Relaxed surfaces of Sn2Te5 (C2/m)

Miller indices refer to the conventional cell with roughly a = 14.5 Å, b = 4.3 Å, c = 9.8 Å, beta = 123.3°. A slab's termination, or an adsorbate's site, needn't be the most stable one. Unless it was free, the lattice is the bulk crystal's, which may come from another functional.

A (100) slab with O added as an adsorbate (OSn8Te20), relaxed in RPBE with the first 14 atoms held:
29
Lattice="8.5761 0 0 0 9.6727 0 0 0 23.088" pbc="T T F"
Sn 0 2.871 5.553
Sn 4.288 2.871 5.553
Te 2.144 0.762 5.801
Te 6.432 0.762 5.801
Te 0 7.181 5.905
Te 4.288 7.181 5.905
Te 2.144 5.364 7.159
Te 6.432 5.364 7.159
Te 0 3.561 8.358
Te 4.288 3.561 8.358
Te 2.144 0.274 8.601
Te 6.432 0.274 8.601
Sn 0 7.814 8.697
Sn 4.288 7.814 8.697
Sn 1.993 8.983 11.81
Sn 6.568 8.961 11.805
Te 4.284 6.796 11.909
O 0.004 0.655 11.984
Te 0.003 6.72 11.978
Te 2.126 3.559 12.349
Te 6.456 3.558 12.346
Te 4.286 1.712 13.536
Te 8.572 1.796 13.55
Te 4.296 6.346 14.745
Te 2.176 9.534 14.658
Te 6.407 9.53 14.651
Te 0.007 6.405 14.821
Sn 6.398 4.308 15.148
Sn 2.193 4.311 15.15

A (100) slab with O added as an adsorbate (OSn8Te20), relaxed in RPBE with the first 14 atoms held:
29
Lattice="8.5761 0 0 0 9.6727 0 0 0 23.088" pbc="T T F"
Sn 0 2.871 5.553
Sn 4.288 2.871 5.553
Te 2.144 0.762 5.801
Te 6.432 0.762 5.801
Te 0 7.181 5.905
Te 4.288 7.181 5.905
Te 2.144 5.364 7.159
Te 6.432 5.364 7.159
Te 0 3.561 8.358
Te 4.288 3.561 8.358
Te 2.144 0.274 8.601
Te 6.432 0.274 8.601
Sn 0 7.814 8.697
Sn 4.288 7.814 8.697
Sn 6.478 8.837 11.869
Sn 2.329 8.879 11.938
Te 4.396 6.671 12.134
Te 0.096 6.797 12.082
Te 6.459 3.443 12.308
Te 2.105 3.581 12.342
Te 4.32 1.761 13.339
Te 0.027 1.556 13.489
Te 6.4 9.528 14.649
Te 2.154 9.462 14.768
Te 4.594 6.248 14.91
Te 0.399 6.79 14.92
Sn 6.431 3.864 15.242
Sn 2.034 4.255 15.191
O 8.322 4.852 15.359

A (100) slab with O added as an adsorbate (OSn8Te20), relaxed in RPBE with the first 14 atoms held:
29
Lattice="8.5761 0 0 0 9.6727 0 0 0 23.088" pbc="T T F"
Sn 0 2.871 5.553
Sn 4.288 2.871 5.553
Te 2.144 0.762 5.801
Te 6.432 0.762 5.801
Te 0 7.181 5.905
Te 4.288 7.181 5.905
Te 2.144 5.364 7.159
Te 6.432 5.364 7.159
Te 0 3.561 8.358
Te 4.288 3.561 8.358
Te 2.144 0.274 8.601
Te 6.432 0.274 8.601
Sn 0 7.814 8.697
Sn 4.288 7.814 8.697
Te 2.14 2.901 11.655
Sn 2.139 8.729 11.865
Te 4.329 6.698 12.047
Te 8.524 6.695 12.042
Sn 6.426 8.869 11.962
Te 6.423 3.417 12.191
O 2.149 4.506 12.8
Te 0 1.535 13.291
Te 4.276 1.525 13.292
Te 2.134 9.438 14.636
Te 6.426 9.555 14.78
Sn 2.136 4.208 14.884
Te 4.334 6.293 14.861
Te 8.512 6.291 14.857
Sn 6.425 4.127 15.017

A (100) slab with O added as an adsorbate (OSn8Te20), relaxed in RPBE with the first 14 atoms held:
29
Lattice="8.5761 0 0 0 9.6727 0 0 0 23.088" pbc="T T F"
Sn 0 2.871 5.553
Sn 4.288 2.871 5.553
Te 2.144 0.762 5.801
Te 6.432 0.762 5.801
Te 0 7.181 5.905
Te 4.288 7.181 5.905
Te 2.144 5.364 7.159
Te 6.432 5.364 7.159
Te 0 3.561 8.358
Te 4.288 3.561 8.358
Te 2.144 0.274 8.601
Te 6.432 0.274 8.601
Sn 0 7.814 8.697
Sn 4.288 7.814 8.697
O 0.469 8.47 11.959
Sn 6.792 9.027 12.014
Sn 2.38 9.402 12.024
Te 8.417 6.459 12.147
Te 4.232 7.011 12.175
Te 6.696 3.796 12.387
Te 2.429 3.747 12.533
Te 0.235 2.062 13.656
Te 4.508 1.861 13.823
Te 6.716 0.031 14.838
Te 2.405 0.18 14.927
Te 0.169 6.486 14.94
Te 4.438 6.584 14.961
Sn 6.512 4.397 15.235
Sn 2.349 4.44 15.327

A (100) slab with O added as an adsorbate (OSn8Te20), relaxed in RPBE with the first 14 atoms held:
29
Lattice="8.5761 0 0 0 9.6727 0 0 0 23.088" pbc="T T F"
Sn 0 2.871 5.553
Sn 4.288 2.871 5.553
Te 2.144 0.762 5.801
Te 6.432 0.762 5.801
Te 0 7.181 5.905
Te 4.288 7.181 5.905
Te 2.144 5.364 7.159
Te 6.432 5.364 7.159
Te 0 3.561 8.358
Te 4.288 3.561 8.358
Te 2.144 0.274 8.601
Te 6.432 0.274 8.601
Sn 0 7.814 8.697
Sn 4.288 7.814 8.697
Sn 6.38 8.736 11.89
Te 4.233 6.579 11.97
Te 0.02 6.712 11.953
Sn 2.16 8.832 11.953
Te 6.456 3.285 12.11
Te 2.072 3.242 12.323
Te 8.466 1.44 13.389
Te 4.355 1.626 13.661
Te 8.506 6.113 14.745
Te 6.381 9.307 14.708
Te 4.224 6.075 14.761
Sn 6.336 3.932 14.939
Te 1.77 9.113 14.876
Sn 2.061 4.005 15.114
O 3.029 0.948 15.185

A (100) slab with CO added as an adsorbate (COSn8Te20), relaxed in RPBE with the first 14 atoms held:
30
Lattice="8.5761 0 0 0 9.6727 0 0 0 23.088" pbc="T T F"
Sn 0 2.871 5.553
Sn 4.288 2.871 5.553
Te 2.144 0.762 5.801
Te 6.432 0.762 5.801
Te 0 7.181 5.905
Te 4.288 7.181 5.905
Te 2.144 5.364 7.159
Te 6.432 5.364 7.159
Te 0 3.561 8.358
Te 4.288 3.561 8.358
Te 2.144 0.274 8.601
Te 6.432 0.274 8.601
Sn 0 7.814 8.697
Sn 4.288 7.814 8.697
Sn 2.145 8.809 11.893
Sn 6.433 8.808 11.893
Te 0.001 6.676 11.99
Te 4.289 6.676 11.991
Te 2.145 3.415 12.24
Te 6.433 3.415 12.242
Te 0 1.604 13.433
Te 4.289 1.604 13.433
Te 2.145 9.447 14.681
Te 6.433 9.448 14.682
Te 0.001 6.212 14.795
Te 4.289 6.212 14.795
Sn 2.145 4.102 15.045
Sn 6.433 4.102 15.048
C 6.511 6.922 19.015
O 6.525 7.845 19.683
